Relaxed structures from a DFT study of AlH2Cl adsorbed on Al-terminated Al3Ta(110)

They can include metastable forms and reference structures, such as a clean host or a free molecule. Learned potentials proposed many of the starting structures, and made any amorphous part.

A slab (Al67ClH2Ta18), relaxed in rev-vdW-DF2 with the first 48 atoms held:
88
Lattice="10.8783 0 0 -2.7196 12.8247 0 0 0 25" pbc="T T F"
Al 1.36 2.138 6
Al 4.079 2.138 6
Al 6.799 2.138 6
Al 9.518 2.138 6
Al -1.36 6.412 6
Al 1.36 6.412 6
Al 4.079 6.412 6
Al 6.799 6.412 6
Al -1.36 10.687 6
Al 1.36 10.687 6
Al 4.079 10.687 6
Al 6.799 10.687 6
Al 0 0 7.36
Ta 2.72 0 7.36
Al 5.439 0 7.36
Ta 8.159 0 7.36
Ta 0 4.275 7.36
Al 2.72 4.275 7.36
Ta 5.439 4.275 7.36
Al 8.159 4.275 7.36
Al 0 8.55 7.36
Ta 2.72 8.55 7.36
Al 5.439 8.55 7.36
Ta 8.159 8.55 7.36
Al 1.36 2.138 8.72
Al 4.079 2.138 8.72
Al 6.799 2.138 8.72
Al 9.518 2.138 8.72
Al -1.36 6.412 8.72
Al 1.36 6.412 8.72
Al 4.079 6.412 8.72
Al 6.799 6.412 8.72
Al -1.36 10.687 8.72
Al 1.36 10.687 8.72
Al 4.079 10.687 8.72
Al 6.799 10.687 8.72
Ta 0 0 10.079
Al 2.72 0 10.079
Ta 5.439 0 10.079
Al 8.159 0 10.079
Al 0 4.275 10.079
Ta 2.72 4.275 10.079
Al 5.439 4.275 10.079
Ta 8.159 4.275 10.079
Ta 0 8.55 10.079
Al 2.72 8.55 10.079
Ta 5.439 8.55 10.079
Al 8.159 8.55 10.079
Al 1.362 2.138 11.399
Al 4.078 2.136 11.416
Al 6.798 2.135 11.415
Al 9.516 2.138 11.4
Al 1.359 6.407 11.423
Al 4.078 6.418 11.4
Al 6.801 6.417 11.402
Al 9.518 6.407 11.421
Al -1.359 10.686 11.418
Al 1.359 10.687 11.415
Al 4.081 10.693 11.412
Al 6.798 10.692 11.413
Ta 8.158 0.002 12.791
Ta 0 4.275 12.797
Ta 5.438 4.272 12.777
Ta 8.15 8.548 12.782
Ta 2.729 8.551 12.783
Ta 0.001 12.823 12.796
Al 5.439 0.001 13.01
Al 2.727 4.296 12.984
Al 8.151 4.297 12.985
Al -0.001 8.521 13.043
Al 5.44 8.566 12.992
Al -2.72 12.821 13.026
Al 1.374 2.136 14.023
Al 9.502 2.136 14.024
Al 4.111 6.426 14.026
Al 6.766 6.425 14.027
Al 4.079 10.684 14.049
Al 4.085 2.142 14.054
Al 6.796 2.142 14.054
Al 1.442 6.455 14.134
Al 9.436 6.451 14.131
Al -1.361 10.681 14.057
Al 1.359 10.682 14.053
Al 6.803 10.683 14.052
Al 0.001 4.726 15.484
H -1.208 5.987 15.809
H 1.21 5.986 15.812
Cl -0.008 3.457 17.214

A slab (Al67ClH2Ta18), relaxed in rev-vdW-DF2 with the first 48 atoms held:
88
Lattice="10.8783 0 0 -2.7196 12.8247 0 0 0 25" pbc="T T F"
Al 1.36 2.138 6
Al 4.079 2.138 6
Al 6.799 2.138 6
Al 9.518 2.138 6
Al -1.36 6.412 6
Al 1.36 6.412 6
Al 4.079 6.412 6
Al 6.799 6.412 6
Al -1.36 10.687 6
Al 1.36 10.687 6
Al 4.079 10.687 6
Al 6.799 10.687 6
Al 0 0 7.36
Ta 2.72 0 7.36
Al 5.439 0 7.36
Ta 8.159 0 7.36
Ta 0 4.275 7.36
Al 2.72 4.275 7.36
Ta 5.439 4.275 7.36
Al 8.159 4.275 7.36
Al 0 8.55 7.36
Ta 2.72 8.55 7.36
Al 5.439 8.55 7.36
Ta 8.159 8.55 7.36
Al 1.36 2.138 8.72
Al 4.079 2.138 8.72
Al 6.799 2.138 8.72
Al 9.518 2.138 8.72
Al -1.36 6.412 8.72
Al 1.36 6.412 8.72
Al 4.079 6.412 8.72
Al 6.799 6.412 8.72
Al -1.36 10.687 8.72
Al 1.36 10.687 8.72
Al 4.079 10.687 8.72
Al 6.799 10.687 8.72
Ta 0 0 10.079
Al 2.72 0 10.079
Ta 5.439 0 10.079
Al 8.159 0 10.079
Al 0 4.275 10.079
Ta 2.72 4.275 10.079
Al 5.439 4.275 10.079
Ta 8.159 4.275 10.079
Ta 0 8.55 10.079
Al 2.72 8.55 10.079
Ta 5.439 8.55 10.079
Al 8.159 8.55 10.079
Al 1.359 2.136 11.436
Al 4.077 2.136 11.395
Al 6.8 2.141 11.41
Al 9.522 2.143 11.403
Al 1.356 6.408 11.419
Al 4.077 6.41 11.414
Al 6.796 6.414 11.415
Al 9.515 6.418 11.418
Al -1.36 10.688 11.438
Al 1.359 10.688 11.394
Al 4.079 10.684 11.412
Al 6.801 10.682 11.402
Ta 2.743 0 12.755
Ta 8.163 0.001 12.776
Ta -0.013 4.263 12.802
Ta 5.436 4.277 12.792
Ta 2.715 8.547 12.792
Ta 8.146 8.562 12.8
Al 0.013 0 12.958
Al 5.458 -0.001 12.966
Al 8.149 4.283 13.003
Al 5.428 8.546 13.001
Al 2.713 4.257 13.05
Al -0.006 8.563 13.053
Al 4.099 2.125 14.009
Al 9.486 2.14 14.026
Al 1.378 10.699 14.009
Al 6.768 10.683 14.026
Al 6.795 2.133 14.051
Al -1.36 6.409 14.06
Al 1.352 6.407 14.06
Al 4.074 6.41 14.053
Al 6.802 6.423 14.054
Al 4.074 10.693 14.053
Al 1.325 2.134 14.178
Al -1.395 10.688 14.179
Al 2.333 -0.001 15.443
H 1.305 1.394 15.817
H -1.412 11.429 15.819
Cl 3.778 0.005 17.041

A slab (Al67ClH2Ta18), relaxed in rev-vdW-DF2 with the first 48 atoms held:
88
Lattice="10.8783 0 0 -2.7196 12.8247 0 0 0 25" pbc="T T F"
Al 1.36 2.138 6
Al 4.079 2.138 6
Al 6.799 2.138 6
Al 9.518 2.138 6
Al -1.36 6.412 6
Al 1.36 6.412 6
Al 4.079 6.412 6
Al 6.799 6.412 6
Al -1.36 10.687 6
Al 1.36 10.687 6
Al 4.079 10.687 6
Al 6.799 10.687 6
Al 0 0 7.36
Ta 2.72 0 7.36
Al 5.439 0 7.36
Ta 8.159 0 7.36
Ta 0 4.275 7.36
Al 2.72 4.275 7.36
Ta 5.439 4.275 7.36
Al 8.159 4.275 7.36
Al 0 8.55 7.36
Ta 2.72 8.55 7.36
Al 5.439 8.55 7.36
Ta 8.159 8.55 7.36
Al 1.36 2.138 8.72
Al 4.079 2.138 8.72
Al 6.799 2.138 8.72
Al 9.518 2.138 8.72
Al -1.36 6.412 8.72
Al 1.36 6.412 8.72
Al 4.079 6.412 8.72
Al 6.799 6.412 8.72
Al -1.36 10.687 8.72
Al 1.36 10.687 8.72
Al 4.079 10.687 8.72
Al 6.799 10.687 8.72
Ta 0 0 10.079
Al 2.72 0 10.079
Ta 5.439 0 10.079
Al 8.159 0 10.079
Al 0 4.275 10.079
Ta 2.72 4.275 10.079
Al 5.439 4.275 10.079
Ta 8.159 4.275 10.079
Ta 0 8.55 10.079
Al 2.72 8.55 10.079
Ta 5.439 8.55 10.079
Al 8.159 8.55 10.079
Al 1.363 2.141 11.408
Al 4.084 2.142 11.405
Al 6.799 2.134 11.443
Al 9.515 2.134 11.391
Al 1.359 6.415 11.412
Al 4.079 6.416 11.418
Al 6.797 6.407 11.419
Al 9.517 6.411 11.412
Al -1.359 10.685 11.413
Al 1.363 10.685 11.399
Al 4.079 10.688 11.429
Al 6.798 10.689 11.391
Ta 2.728 -0.001 12.777
Ta 0.001 4.281 12.785
Ta 5.43 4.267 12.794
Ta 8.156 8.547 12.791
Ta 2.711 8.565 12.792
Ta 5.458 12.817 12.79
Al 0.024 0.005 12.966
Al 5.451 0.004 12.982
Al 2.715 4.286 13.005
Al 8.152 4.262 13.043
Al -0.008 8.543 12.996
Al 5.432 8.566 13.038
Al 1.37 2.136 14.048
Al 4.054 2.144 14.031
Al 9.563 2.151 13.997
Al 1.334 10.676 14.018
Al 6.829 10.696 13.997
Al 1.368 6.426 14.051
Al 4.08 6.413 14.057
Al 6.793 6.407 14.059
Al 9.517 6.41 14.051
Al -1.358 10.69 14.053
Al 4.05 10.681 14.147
Al 6.764 2.156 14.185
Al 8.019 0.221 15.542
H 6.891 1.592 15.838
Cl 4.045 11.308 16.48
H 9.148 0.54 16.631

A slab (Al67ClH2Ta18), relaxed in rev-vdW-DF2 with the first 48 atoms held:
88
Lattice="10.8783 0 0 -2.7196 12.8247 0 0 0 25" pbc="T T F"
Al 1.36 2.138 6
Al 4.079 2.138 6
Al 6.799 2.138 6
Al 9.518 2.138 6
Al -1.36 6.412 6
Al 1.36 6.412 6
Al 4.079 6.412 6
Al 6.799 6.412 6
Al -1.36 10.687 6
Al 1.36 10.687 6
Al 4.079 10.687 6
Al 6.799 10.687 6
Al 0 0 7.36
Ta 2.72 0 7.36
Al 5.439 0 7.36
Ta 8.159 0 7.36
Ta 0 4.275 7.36
Al 2.72 4.275 7.36
Ta 5.439 4.275 7.36
Al 8.159 4.275 7.36
Al 0 8.55 7.36
Ta 2.72 8.55 7.36
Al 5.439 8.55 7.36
Ta 8.159 8.55 7.36
Al 1.36 2.138 8.72
Al 4.079 2.138 8.72
Al 6.799 2.138 8.72
Al 9.518 2.138 8.72
Al -1.36 6.412 8.72
Al 1.36 6.412 8.72
Al 4.079 6.412 8.72
Al 6.799 6.412 8.72
Al -1.36 10.687 8.72
Al 1.36 10.687 8.72
Al 4.079 10.687 8.72
Al 6.799 10.687 8.72
Ta 0 0 10.079
Al 2.72 0 10.079
Ta 5.439 0 10.079
Al 8.159 0 10.079
Al 0 4.275 10.079
Ta 2.72 4.275 10.079
Al 5.439 4.275 10.079
Ta 8.159 4.275 10.079
Ta 0 8.55 10.079
Al 2.72 8.55 10.079
Ta 5.439 8.55 10.079
Al 8.159 8.55 10.079
Al 1.363 2.132 11.418
Al 4.082 2.135 11.415
Al 6.801 2.14 11.414
Al 9.522 2.142 11.419
Al -1.359 6.414 11.436
Al 1.357 6.407 11.402
Al 4.078 6.409 11.411
Al 6.801 6.413 11.395
Al -1.36 10.686 11.439
Al 1.358 10.693 11.402
Al 4.079 10.69 11.412
Al 6.8 10.686 11.394
Ta 8.163 0.003 12.792
Ta 0.013 4.286 12.802
Ta 5.443 4.273 12.792
Ta 2.715 8.549 12.777
Ta 8.135 8.55 12.755
Ta 0.013 12.812 12.8
Al 5.45 0.004 13.001
Al 2.729 4.267 13.003
Al -0.014 8.55 12.957
Al 5.42 8.55 12.966
Al 8.166 4.292 13.05
Al -2.714 12.812 13.053
Al 1.392 6.409 14.026
Al 6.779 6.424 14.009
Al 1.39 10.691 14.026
Al 6.781 10.676 14.009
Al 1.36 2.14 14.06
Al 4.076 2.126 14.053
Al 6.804 2.14 14.053
Al 9.526 2.143 14.06
Al 4.084 6.416 14.051
Al 4.084 10.682 14.053
Al -1.325 6.415 14.177
Al -1.325 10.686 14.18
Al 8.546 8.549 15.444
H -1.303 7.155 15.815
H -1.31 9.946 15.819
Cl 7.105 8.538 17.046
